Relaxed point defects in Bi2Te3 (Fddd)

Each is one defect in a periodic cell, named by the atoms that it adds and removes. Nearby atoms may have rearranged, and its site needn't be the most stable one. Unless it was free, the lattice is the bulk crystal's, which may come from another functional.

One Bi vacancy (Bi23Te36), relaxed in r2SCAN+rVV10:
59
Lattice="12.4991 0 0 -6.2496 13.1168 0 12.4991 -13.1168 13.3025" pbc="T T T"
Bi 1.562 1.093 1.11
Te 4.712 1.077 1.055
Te 10.912 1.109 1.055
Te -1.514 5.43 1.061
Te 4.673 5.55 1.052
Te 4.701 9.753 1.052
Te -1.611 9.872 1.061
Bi 7.826 5.349 1.164
Bi 1.548 9.954 1.164
Bi 11.042 -1.147 3.052
Bi 4.582 3.333 3.052
Bi -1.562 7.651 3.132
Te 14.069 -1.213 3.192
Te 1.555 3.399 3.192
Te 1.564 7.569 3.318
Te 7.81 7.734 3.318
Te 7.813 -1.005 3.356
Te 7.811 3.192 3.356
Bi 4.687 7.651 3.548
Bi 4.79 -1.103 3.569
Bi 10.834 3.289 3.569
Bi 14.062 1.093 5.279
Bi 7.798 -3.352 5.444
Bi 7.826 5.538 5.444
Te 10.907 1.021 5.52
Te 4.716 1.165 5.52
Te 4.64 -3.294 5.582
Te 10.94 -3.234 5.593
Te 4.684 5.421 5.593
Te 10.984 5.48 5.582
Te 7.778 -5.543 7.715
Te 14.096 -5.388 7.715
Te 7.792 -1.037 7.718
Te 7.832 3.223 7.718
Bi 10.937 -5.465 7.87
Bi 4.675 -0.899 7.92
Bi 10.948 3.085 7.92
Te 13.976 -0.3 8.103
Te 14.147 2.486 8.103
Bi 14.196 -7.634 9.702
Bi 7.678 -3.296 9.702
Te 17.238 -7.627 9.892
Te 17.134 -3.304 9.892
Te 10.98 -7.743 9.991
Te 10.893 -3.188 9.991
Te 10.916 0.983 10.07
Te 4.708 1.204 10.07
Bi 7.812 1.093 10.195
Bi 20.443 -7.821 10.272
Bi 13.929 -3.109 10.272
Bi 17.165 -9.856 12.075
Bi 10.937 -5.465 12.122
Te 20.274 -5.545 12.136
Te 14.098 -5.385 12.136
Bi 17.208 -1.075 12.075
Te 14.025 -9.754 12.206
Te 7.849 -1.177 12.206
Te 20.341 -9.963 12.286
Te 14.031 -0.967 12.286
